Relaxed structures from a DFT study of the etch step (*Si)GeF3 + HF(g) → *SiH + GeF4(g) (HF breaking the last Ge-Si back bond; once the site has reacted with 2 HF) on Si0.5Ge0.5(100)-(2×1), with one H on each dimer atom

They can include metastable forms and reference structures, such as a clean host or a free molecule. Learned potentials proposed many of the starting structures, and made any amorphous part.

A slab (F2Ge28H24Si28), relaxed in r2SCAN+rVV10 with the first 32 atoms held:
82
Lattice="11.0667 0 0 0 11.0667 0 0 0 22.5" pbc="T T F"
H 3.598 0.842 6.015
H 9.121 0.841 6.005
H 4.704 1.916 6.021
H 10.257 1.954 6.036
H 0.807 3.582 6.037
H 6.372 3.599 6.016
H 1.93 4.685 6.029
H 7.483 4.721 6.046
H 9.133 6.326 6.044
H 3.584 6.371 6
H 4.724 7.489 6.036
H 10.237 7.505 6.044
H 0.831 9.102 6.049
H 6.342 9.119 6.042
H 1.928 10.234 6.016
H 7.467 10.225 6.018
Ge 2.767 0 6.959
Ge 8.3 0 6.959
Si 0 2.767 6.959
Ge 5.533 2.767 6.959
Ge 2.767 5.533 6.959
Si 8.3 5.533 6.959
Si 0 8.3 6.959
Si 5.533 8.3 6.959
Si 1.383 1.383 8.343
Ge 6.917 1.383 8.343
Si 4.15 4.15 8.343
Ge 9.683 4.15 8.343
Si 1.383 6.917 8.343
Si 6.917 6.917 8.343
Ge 4.15 9.683 8.343
Ge 9.683 9.683 8.343
Si 2.725 2.808 9.676
Si 0.054 5.509 9.705
Ge 5.552 5.527 9.723
Ge 2.735 8.285 9.737
Si 8.256 8.306 9.689
Si 5.547 11.049 9.715
Ge 0.003 0.026 9.761
Ge 8.325 2.758 9.782
Ge 4.116 1.384 10.988
Ge 9.662 6.9 10.982
Si 1.37 4.127 11.139
Si 6.956 4.178 11.099
Si 1.376 9.677 11.095
Si 9.714 1.404 11.182
Ge 4.161 6.925 11.174
Ge 6.905 9.668 11.171
Ge 5.537 2.779 12.369
Si 8.326 5.567 12.41
Ge 11.022 8.279 12.42
Si 2.766 11.051 12.362
Si 0.022 2.737 12.549
Ge 8.335 0.043 12.601
Ge 2.755 5.515 12.583
Si 5.495 8.309 12.61
Si 1.459 1.296 13.812
Si 6.904 6.815 13.819
Ge 6.818 1.441 13.942
Ge 4.219 4.084 13.936
Ge 9.662 4.198 13.864
Ge 1.318 6.961 13.946
Si 9.81 9.711 13.886
Si 4.08 9.782 13.851
Si 4.987 0.464 15.13
Ge 3.258 2.185 15.126
Si 6.054 5.054 15.135
Ge 8.231 8.368 15.068
Ge 2.273 8.873 15.139
Si 0.539 10.614 15.098
Ge 7.782 3.314 15.17
Si 0.099 5.405 15.269
H 1.097 4.404 15.744
F 7.052 9.504 15.718
H 5.276 0.117 16.545
H 5.712 5.486 16.52
H 10.495 5.997 16.451
H 0.168 11.026 16.481
H 2.822 2.537 16.557
H 8.178 2.976 16.615
F 8.837 7.705 16.563
H 2.667 8.54 16.584

A slab (F3Ge28H25Si28), relaxed in r2SCAN+rVV10 with the first 32 atoms held:
84
Lattice="11.0667 0 0 0 11.0667 0 0 0 25" pbc="T T F"
H 3.598 0.842 6.015
H 9.121 0.841 6.005
H 4.704 1.916 6.021
H 10.257 1.954 6.036
H 0.807 3.582 6.037
H 6.372 3.599 6.016
H 1.93 4.685 6.029
H 7.483 4.721 6.046
H 9.133 6.326 6.044
H 3.584 6.371 6
H 4.724 7.489 6.036
H 10.237 7.505 6.044
H 0.831 9.102 6.049
H 6.342 9.119 6.042
H 1.928 10.234 6.016
H 7.467 10.225 6.018
Ge 2.767 0 6.959
Ge 8.3 0 6.959
Si 0 2.767 6.959
Ge 5.533 2.767 6.959
Ge 2.767 5.533 6.959
Si 8.3 5.533 6.959
Si 0 8.3 6.959
Si 5.533 8.3 6.959
Si 1.383 1.383 8.343
Ge 6.917 1.383 8.343
Si 4.15 4.15 8.343
Ge 9.683 4.15 8.343
Si 1.383 6.917 8.343
Si 6.917 6.917 8.343
Ge 4.15 9.683 8.343
Ge 9.683 9.683 8.343
Si 2.724 2.806 9.673
Si 0.048 5.507 9.703
Ge 5.554 5.527 9.726
Ge 2.745 8.284 9.72
Si 8.254 8.303 9.689
Si 5.551 11.042 9.713
Ge 11.065 0.036 9.76
Ge 8.323 2.767 9.806
Ge 4.127 1.387 10.975
Ge 9.679 6.916 10.985
Si 1.357 4.117 11.134
Si 6.963 4.218 11.134
Si 1.41 9.696 11.056
Si 9.694 1.379 11.211
Ge 4.137 6.907 11.167
Ge 6.899 9.655 11.174
Ge 5.55 2.766 12.36
Ge 0.018 8.301 12.363
Si 2.774 11.062 12.351
Si 8.361 5.615 12.464
Si 0.012 2.734 12.555
Ge 2.736 5.494 12.584
Si 5.453 8.309 12.594
Ge 8.327 11.053 12.639
Si 1.44 1.275 13.803
Si 6.8 6.786 13.829
Ge 6.811 1.418 13.942
Ge 4.173 4.023 13.908
Ge 9.667 4.197 13.89
Ge 1.322 6.97 13.925
Si 9.851 9.649 13.853
Si 4.061 9.783 13.852
H 9.204 8.587 14.675
Si 4.972 0.461 15.132
Ge 3.22 2.156 15.127
Si 5.985 4.975 15.105
Ge 2.273 8.865 15.144
Si 0.532 10.59 15.08
Ge 7.768 3.297 15.158
Si 11.025 5.572 15.281
F 7.43 9.866 15.731
Ge 7.16 8.143 15.763
H 0.847 4.701 16.1
H 10.162 6.371 16.19
H 5.265 0.1 16.542
H 2.79 2.538 16.549
H 5.667 5.418 16.49
F 5.578 8.175 16.489
H 0.148 11.016 16.456
H 8.149 2.977 16.61
H 2.673 8.526 16.582
F 8.168 7.631 17.064

A slab (F3Ge28H25Si28), relaxed in r2SCAN+rVV10 with the first 32 atoms held:
84
Lattice="11.0667 0 0 0 11.0667 0 0 0 25" pbc="T T F"
H 3.598 0.842 6.015
H 9.121 0.841 6.005
H 4.704 1.916 6.021
H 10.257 1.954 6.036
H 0.807 3.582 6.037
H 6.372 3.599 6.016
H 1.93 4.685 6.029
H 7.483 4.721 6.046
H 9.133 6.326 6.044
H 3.584 6.371 6
H 4.724 7.489 6.036
H 10.237 7.505 6.044
H 0.831 9.102 6.049
H 6.342 9.119 6.042
H 1.928 10.234 6.016
H 7.467 10.225 6.018
Ge 2.767 0 6.959
Ge 8.3 0 6.959
Si 0 2.767 6.959
Ge 5.533 2.767 6.959
Ge 2.767 5.533 6.959
Si 8.3 5.533 6.959
Si 0 8.3 6.959
Si 5.533 8.3 6.959
Si 1.383 1.383 8.343
Ge 6.917 1.383 8.343
Si 4.15 4.15 8.343
Ge 9.683 4.15 8.343
Si 1.383 6.917 8.343
Si 6.917 6.917 8.343
Ge 4.15 9.683 8.343
Ge 9.683 9.683 8.343
Si 2.726 2.807 9.673
Si 0.058 5.515 9.704
Ge 5.542 5.532 9.72
Si 8.258 8.307 9.689
Si 5.554 11.046 9.713
Ge 0.005 0.023 9.765
Ge 8.33 2.747 9.764
Ge 2.728 8.288 9.761
Ge 4.112 1.372 10.976
Ge 9.646 6.882 10.983
Si 1.382 4.14 11.135
Si 6.936 4.143 11.055
Si 1.34 9.668 11.134
Si 9.728 1.42 11.176
Ge 4.179 6.941 11.2
Ge 6.916 9.672 11.173
Ge 5.527 2.77 12.358
Si 8.302 5.502 12.352
Si 2.775 11.042 12.358
Si 0.042 2.754 12.545
Ge 10.973 8.24 12.477
Ge 8.328 0.08 12.588
Ge 2.759 5.524 12.594
Si 5.543 8.315 12.64
Si 1.517 1.343 13.789
Ge 9.655 4.193 13.842
Si 6.964 6.779 13.781
Ge 6.815 1.459 13.946
Ge 4.25 4.11 13.93
Si 4.1 9.789 13.851
Si 9.84 9.813 13.892
Ge 1.322 6.955 13.976
H 8.044 7.454 14.559
Si 4.988 0.48 15.133
Ge 3.288 2.229 15.125
Si 6.088 5.067 15.125
Ge 2.289 8.888 15.131
Si 0.611 10.679 15.068
Ge 7.796 3.313 15.175
Si 10.998 5.538 15.28
F 6.743 9.183 15.695
Ge 8.467 9.432 15.805
H 0.785 4.625 16.092
H 10.136 6.33 16.194
H 0.223 0.001 16.453
H 5.288 0.134 16.545
H 2.821 2.572 16.546
H 5.727 5.508 16.501
H 8.205 2.96 16.609
H 2.669 8.575 16.585
F 8.443 10.973 16.611
F 8.917 8.346 17.065

A slab (F3Ge28H25Si28), relaxed in r2SCAN+rVV10 with the first 32 atoms held:
84
Lattice="11.0667 0 0 0 11.0667 0 0 0 27.5" pbc="T T F"
H 3.598 0.842 6.015
H 9.121 0.841 6.005
H 4.704 1.916 6.021
H 10.257 1.954 6.036
H 0.807 3.582 6.037
H 6.372 3.599 6.017
H 1.93 4.685 6.029
H 7.483 4.721 6.046
H 9.133 6.326 6.044
H 3.584 6.371 6
H 4.724 7.489 6.036
H 10.237 7.505 6.044
H 0.831 9.102 6.049
H 6.342 9.119 6.042
H 1.928 10.234 6.017
H 7.467 10.225 6.018
Ge 2.767 0 6.959
Ge 8.3 0 6.959
Si 0 2.767 6.959
Ge 5.533 2.767 6.959
Ge 2.767 5.533 6.959
Si 8.3 5.533 6.959
Si 0 8.3 6.959
Si 5.533 8.3 6.959
Si 1.383 1.383 8.343
Ge 6.917 1.383 8.343
Si 4.15 4.15 8.343
Ge 9.683 4.15 8.343
Si 1.383 6.917 8.343
Si 6.917 6.917 8.343
Ge 4.15 9.683 8.343
Ge 9.683 9.683 8.343
Si 2.725 2.809 9.673
Si 0.057 5.515 9.704
Ge 5.542 5.532 9.72
Si 8.259 8.307 9.688
Si 5.553 11.046 9.712
Ge 0.004 0.023 9.765
Ge 8.329 2.747 9.764
Ge 2.726 8.288 9.761
Ge 4.112 1.372 10.976
Ge 9.645 6.883 10.983
Si 1.381 4.141 11.135
Si 6.935 4.142 11.056
Si 1.338 9.668 11.133
Si 9.728 1.422 11.176
Ge 4.18 6.942 11.199
Ge 6.917 9.673 11.172
Ge 5.526 2.771 12.359
Si 8.303 5.501 12.353
Si 2.775 11.042 12.357
Si 0.042 2.754 12.546
Ge 10.972 8.24 12.479
Ge 8.33 0.08 12.589
Ge 2.759 5.524 12.593
Si 5.544 8.315 12.64
Si 1.517 1.343 13.788
Ge 9.656 4.193 13.844
Si 6.965 6.779 13.782
Ge 6.815 1.458 13.946
Ge 4.248 4.11 13.931
Si 4.1 9.788 13.851
Si 9.839 9.813 13.895
Ge 1.321 6.956 13.976
H 8.046 7.448 14.564
Si 4.986 0.479 15.135
Ge 3.287 2.228 15.126
Si 6.087 5.066 15.124
Ge 2.288 8.888 15.131
Si 0.611 10.681 15.069
Ge 7.795 3.312 15.177
Si 10.995 5.54 15.282
F 6.744 9.182 15.705
Ge 8.467 9.434 15.811
H 0.782 4.63 16.098
H 10.133 6.335 16.195
H 0.225 0.004 16.454
H 5.284 0.135 16.548
H 2.82 2.569 16.548
H 5.728 5.507 16.501
H 8.198 2.961 16.613
H 2.668 8.574 16.585
F 8.441 10.974 16.617
F 8.921 8.349 17.07

A slab (F4Ge28H26Si28), relaxed in r2SCAN+rVV10 with the first 32 atoms held:
86
Lattice="11.0667 0 0 0 11.0667 0 0 0 27.5" pbc="T T F"
H 3.598 0.842 6.015
H 9.121 0.841 6.005
H 4.704 1.916 6.021
H 10.257 1.954 6.036
H 0.807 3.582 6.037
H 6.372 3.599 6.017
H 1.93 4.685 6.029
H 7.483 4.721 6.046
H 9.133 6.326 6.044
H 3.584 6.371 6
H 4.724 7.489 6.036
H 10.237 7.505 6.044
H 0.831 9.102 6.049
H 6.342 9.119 6.042
H 1.928 10.234 6.017
H 7.467 10.225 6.018
Ge 2.767 0 6.959
Ge 8.3 0 6.959
Si 0 2.767 6.959
Ge 5.533 2.767 6.959
Ge 2.767 5.533 6.959
Si 8.3 5.533 6.959
Si 0 8.3 6.959
Si 5.533 8.3 6.959
Si 1.383 1.383 8.343
Ge 6.917 1.383 8.343
Si 4.15 4.15 8.343
Ge 9.683 4.15 8.343
Si 1.383 6.917 8.343
Si 6.917 6.917 8.343
Ge 4.15 9.683 8.343
Ge 9.683 9.683 8.343
Si 2.726 2.81 9.673
Si 0.058 5.515 9.705
Ge 5.539 5.534 9.721
Si 8.261 8.306 9.688
Si 5.555 11.047 9.713
Ge 0.004 0.021 9.764
Ge 8.329 2.747 9.765
Ge 2.727 8.288 9.761
Ge 4.112 1.374 10.973
Ge 9.649 6.885 10.986
Si 1.382 4.141 11.137
Si 6.935 4.145 11.055
Si 1.341 9.67 11.133
Si 9.729 1.418 11.174
Ge 4.174 6.939 11.203
Ge 6.918 9.67 11.171
Ge 5.526 2.772 12.356
Si 8.304 5.502 12.352
Si 2.775 11.044 12.353
Si 0.044 2.748 12.541
Ge 10.983 8.235 12.484
Ge 8.328 0.08 12.591
Ge 2.751 5.527 12.605
Si 5.542 8.317 12.635
Si 1.513 1.337 13.789
Ge 9.66 4.185 13.831
Si 6.961 6.779 13.778
Si 4.097 9.789 13.839
Ge 6.811 1.461 13.947
Ge 4.249 4.11 13.929
Si 9.859 9.821 13.893
Ge 1.323 6.962 14.004
H 8.034 7.464 14.563
Si 4.979 0.48 15.125
Ge 3.282 2.23 15.122
Si 6.088 5.066 15.122
Si 0.627 10.676 15.091
Ge 7.799 3.314 15.169
Ge 2.31 8.89 15.151
Si 10.952 5.562 15.279
F 6.713 9.187 15.694
Ge 8.429 9.461 15.779
H 9.993 6.349 16.093
H 0.686 4.691 16.183
H 0.223 0.021 16.462
H 5.276 0.135 16.538
H 2.816 2.573 16.543
H 5.731 5.508 16.499
H 8.21 2.964 16.602
H 2.754 8.587 16.582
F 8.407 10.991 16.599
F 8.828 8.392 17.118
F 0.293 8.207 17.454
H 10.42 8.213 17.475

A slab (F4Ge28H26Si28), relaxed in r2SCAN+rVV10 with the first 32 atoms held:
86
Lattice="11.0667 0 0 0 11.0667 0 0 0 27.5" pbc="T T F"
H 3.598 0.842 6.015
H 9.121 0.841 6.005
H 4.704 1.916 6.021
H 10.257 1.954 6.036
H 0.807 3.582 6.037
H 6.372 3.599 6.017
H 1.93 4.685 6.029
H 7.483 4.721 6.046
H 9.133 6.326 6.044
H 3.584 6.371 6
H 4.724 7.489 6.036
H 10.237 7.505 6.044
H 0.831 9.102 6.049
H 6.342 9.119 6.042
H 1.928 10.234 6.017
H 7.467 10.225 6.018
Ge 2.767 0 6.959
Ge 8.3 0 6.959
Si 0 2.767 6.959
Ge 5.533 2.767 6.959
Ge 2.767 5.533 6.959
Si 8.3 5.533 6.959
Si 0 8.3 6.959
Si 5.533 8.3 6.959
Si 1.383 1.383 8.343
Ge 6.917 1.383 8.343
Si 4.15 4.15 8.343
Ge 9.683 4.15 8.343
Si 1.383 6.917 8.343
Si 6.917 6.917 8.343
Ge 4.15 9.683 8.343
Ge 9.683 9.683 8.343
Si 2.725 2.81 9.674
Si 0.057 5.519 9.706
Ge 5.545 5.53 9.718
Si 8.259 8.309 9.69
Si 5.557 11.049 9.713
Ge 0.003 0.022 9.768
Ge 8.335 2.733 9.77
Ge 2.721 8.292 9.751
Ge 4.119 1.379 10.974
Ge 9.655 6.898 10.99
Si 1.378 4.143 11.136
Si 6.944 4.14 11.051
Si 1.346 9.672 11.131
Si 9.721 1.397 11.198
Ge 4.161 6.937 11.178
Ge 6.916 9.674 11.176
Si 8.308 5.507 12.342
Si 2.778 11.051 12.348
Ge 5.531 2.778 12.359
Si 0.031 2.758 12.54
Ge 10.989 8.254 12.49
Ge 8.324 0.052 12.637
Ge 2.757 5.532 12.592
Si 5.504 8.325 12.605
Si 6.914 6.782 13.717
Si 1.514 1.35 13.769
Ge 9.663 4.212 13.847
Si 4.093 9.799 13.847
Ge 4.252 4.122 13.929
Ge 6.812 1.47 13.956
Ge 1.337 6.971 13.989
Si 9.865 9.796 13.951
H 7.992 7.555 14.4
Si 4.978 0.493 15.13
Ge 3.279 2.237 15.113
Si 6.089 5.093 15.124
Si 0.636 10.704 15.091
Ge 7.796 3.338 15.172
Ge 2.303 8.903 15.157
Si 0.031 5.467 15.284
F 6.841 9.417 15.669
Ge 8.537 9.057 15.825
H 0.964 4.479 15.898
H 0.273 0.116 16.45
H 10.337 6.146 16.358
H 5.255 0.154 16.548
H 2.806 2.575 16.533
H 5.73 5.552 16.494
H 8.2 2.987 16.61
H 2.715 8.583 16.596
F 8.496 7.59 16.736
F 8.922 10.125 17.18
F 0.023 8.777 17.666
H 10.342 9.33 17.787

A slab (F4Ge28H26Si28), relaxed in r2SCAN+rVV10 with the first 32 atoms held:
86
Lattice="11.0667 0 0 0 11.0667 0 0 0 27.5" pbc="T T F"
H 3.598 0.842 6.015
H 9.121 0.841 6.005
H 4.704 1.916 6.021
H 10.257 1.954 6.036
H 0.807 3.582 6.037
H 6.372 3.599 6.017
H 1.93 4.685 6.029
H 7.483 4.721 6.046
H 9.133 6.326 6.044
H 3.584 6.371 6
H 4.724 7.489 6.036
H 10.237 7.505 6.044
H 0.831 9.102 6.049
H 6.342 9.119 6.042
H 1.928 10.234 6.017
H 7.467 10.225 6.018
Ge 2.767 0 6.959
Ge 8.3 0 6.959
Si 0 2.767 6.959
Ge 5.533 2.767 6.959
Ge 2.767 5.533 6.959
Si 8.3 5.533 6.959
Si 0 8.3 6.959
Si 5.533 8.3 6.959
Si 1.383 1.383 8.343
Ge 6.917 1.383 8.343
Si 4.15 4.15 8.343
Ge 9.683 4.15 8.343
Si 1.383 6.917 8.343
Si 6.917 6.917 8.343
Ge 4.15 9.683 8.343
Ge 9.683 9.683 8.343
Si 2.725 2.81 9.674
Si 0.057 5.519 9.706
Ge 5.546 5.53 9.718
Si 8.259 8.309 9.69
Si 5.558 11.049 9.713
Ge 0.003 0.022 9.767
Ge 8.335 2.733 9.77
Ge 2.72 8.292 9.75
Ge 4.119 1.379 10.974
Ge 9.655 6.899 10.991
Si 1.378 4.142 11.136
Si 6.945 4.14 11.052
Si 1.346 9.672 11.131
Si 9.722 1.396 11.198
Ge 4.159 6.936 11.176
Ge 6.916 9.673 11.176
Si 8.309 5.508 12.343
Si 2.778 11.051 12.348
Ge 5.531 2.779 12.359
Si 0.031 2.757 12.54
Ge 10.989 8.255 12.492
Ge 8.324 0.05 12.638
Ge 2.756 5.532 12.593
Si 5.503 8.324 12.602
Si 6.913 6.783 13.716
Si 1.515 1.35 13.769
Ge 9.664 4.212 13.848
Si 4.094 9.799 13.846
Ge 4.253 4.123 13.93
Ge 6.812 1.471 13.955
Ge 1.338 6.972 13.991
Si 9.866 9.797 13.953
H 7.987 7.567 14.391
Si 4.979 0.493 15.128
Ge 3.28 2.237 15.113
Si 6.091 5.094 15.126
Si 0.639 10.705 15.092
Ge 7.797 3.337 15.173
Ge 2.305 8.903 15.158
Si 0.042 5.457 15.285
F 6.853 9.424 15.689
Ge 8.546 9.049 15.83
H 0.985 4.462 15.872
H 10.361 6.119 16.378
H 0.276 0.118 16.451
H 5.253 0.155 16.548
H 2.808 2.573 16.533
H 5.73 5.553 16.496
H 8.201 2.975 16.609
H 2.722 8.585 16.595
F 8.505 7.569 16.72
F 8.945 10.096 17.198
F 0.047 8.747 17.64
H 10.368 9.301 17.772

A slab (F4Ge28H26Si28), relaxed in r2SCAN+rVV10 with the first 32 atoms held:
86
Lattice="11.0667 0 0 0 11.0667 0 0 0 27.5" pbc="T T F"
H 3.598 0.842 6.015
H 9.121 0.841 6.005
H 4.704 1.916 6.021
H 10.257 1.954 6.036
H 0.807 3.582 6.037
H 6.372 3.599 6.017
H 1.93 4.685 6.029
H 7.483 4.721 6.046
H 9.133 6.326 6.044
H 3.584 6.371 6
H 4.724 7.489 6.036
H 10.237 7.505 6.044
H 0.831 9.102 6.049
H 6.342 9.119 6.042
H 1.928 10.234 6.017
H 7.467 10.225 6.018
Ge 2.767 0 6.959
Ge 8.3 0 6.959
Si 0 2.767 6.959
Ge 5.533 2.767 6.959
Ge 2.767 5.533 6.959
Si 8.3 5.533 6.959
Si 0 8.3 6.959
Si 5.533 8.3 6.959
Si 1.383 1.383 8.343
Ge 6.917 1.383 8.343
Si 4.15 4.15 8.343
Ge 9.683 4.15 8.343
Si 1.383 6.917 8.343
Si 6.917 6.917 8.343
Ge 4.15 9.683 8.343
Ge 9.683 9.683 8.343
Si 2.727 2.807 9.673
Si 0.057 5.515 9.703
Ge 5.542 5.533 9.723
Si 8.257 8.306 9.688
Si 5.554 11.045 9.712
Ge 0.005 0.023 9.765
Ge 8.328 2.75 9.765
Ge 2.73 8.287 9.761
Ge 4.114 1.371 10.975
Ge 9.643 6.882 10.982
Si 1.385 4.144 11.133
Si 6.937 4.147 11.062
Si 1.344 9.669 11.132
Si 9.727 1.42 11.173
Ge 4.177 6.939 11.204
Ge 6.908 9.665 11.173
Ge 5.524 2.771 12.358
Si 8.303 5.508 12.362
Si 2.78 11.041 12.358
Si 0.043 2.759 12.536
Ge 10.982 8.231 12.47
Ge 8.316 0.08 12.578
Ge 2.759 5.524 12.6
Si 5.537 8.311 12.651
Si 1.522 1.356 13.775
Ge 9.661 4.189 13.84
Si 6.959 6.774 13.8
Ge 6.812 1.456 13.943
Ge 4.255 4.113 13.935
Si 4.089 9.784 13.864
Si 9.856 9.829 13.858
Ge 1.322 6.958 13.984
H 8.018 7.476 14.587
Si 0.616 10.696 15.046
Si 4.978 0.488 15.13
Ge 3.282 2.237 15.125
Si 6.097 5.046 15.139
Ge 2.27 8.895 15.145
Ge 7.805 3.3 15.167
Si 10.994 5.538 15.282
F 6.812 9.246 15.77
Ge 8.568 9.474 15.83
H 0.778 4.633 16.104
H 10.12 6.331 16.185
H 0.21 0.017 16.426
H 5.28 0.146 16.544
H 2.811 2.571 16.546
H 5.755 5.439 16.529
H 8.217 2.94 16.598
H 5.699 8.367 16.595
H 2.588 8.606 16.609
F 8.525 11.013 16.629
F 4.975 7.848 16.885
F 8.981 8.388 17.1

A slab (Ge27H26Si28), relaxed in r2SCAN+rVV10 with the first 32 atoms held:
81
Lattice="11.0667 0 0 0 11.0667 0 0 0 27.5" pbc="T T F"
H 3.598 0.842 6.015
H 9.121 0.841 6.005
H 4.704 1.916 6.021
H 10.257 1.954 6.036
H 0.807 3.582 6.037
H 6.372 3.599 6.017
H 1.93 4.685 6.029
H 7.483 4.721 6.046
H 9.133 6.326 6.044
H 3.584 6.371 6
H 4.724 7.489 6.036
H 10.237 7.505 6.044
H 0.831 9.102 6.049
H 6.342 9.119 6.042
H 1.928 10.234 6.017
H 7.467 10.225 6.018
Ge 2.767 0 6.959
Ge 8.3 0 6.959
Si 0 2.767 6.959
Ge 5.533 2.767 6.959
Ge 2.767 5.533 6.959
Si 8.3 5.533 6.959
Si 0 8.3 6.959
Si 5.533 8.3 6.959
Si 1.383 1.383 8.343
Ge 6.917 1.383 8.343
Si 4.15 4.15 8.343
Ge 9.683 4.15 8.343
Si 1.383 6.917 8.343
Si 6.917 6.917 8.343
Ge 4.15 9.683 8.343
Ge 9.683 9.683 8.343
Si 2.724 2.808 9.671
Si 0.05 5.515 9.705
Ge 5.547 5.529 9.721
Ge 2.735 8.286 9.743
Si 8.258 8.304 9.689
Si 5.556 11.042 9.712
Ge 0.003 0.031 9.761
Ge 8.328 2.755 9.785
Ge 4.12 1.378 10.969
Ge 9.66 6.901 10.992
Si 1.368 4.13 11.133
Si 6.953 4.181 11.089
Si 1.365 9.676 11.097
Si 9.716 1.402 11.195
Ge 4.158 6.921 11.185
Ge 6.911 9.664 11.174
Si 2.77 11.053 12.343
Ge 5.534 2.772 12.35
Si 8.308 5.568 12.407
Ge 11.006 8.292 12.434
Ge 8.349 0.023 12.611
Si 0.033 2.749 12.554
Ge 2.744 5.504 12.592
Si 5.51 8.297 12.613
Si 1.489 1.31 13.799
Si 6.896 6.803 13.836
Si 4.082 9.775 13.822
Ge 6.828 1.439 13.915
Ge 4.216 4.064 13.925
Ge 9.653 4.204 13.856
Ge 1.314 6.97 13.941
Si 9.823 9.73 13.921
H 7.737 7.588 14.777
H 9.04 8.945 14.91
Si 5 0.453 15.094
Ge 3.271 2.181 15.13
Si 6.032 5.033 15.111
Ge 2.28 8.884 15.123
Si 0.57 10.646 15.07
Ge 7.773 3.31 15.155
Si 10.961 5.604 15.27
H 10.059 6.444 16.108
H 0.713 4.755 16.182
H 5.352 0.04 16.484
H 5.686 5.451 16.501
H 0.219 11.058 16.461
H 2.836 2.521 16.563
H 8.171 2.958 16.598
H 2.689 8.557 16.568
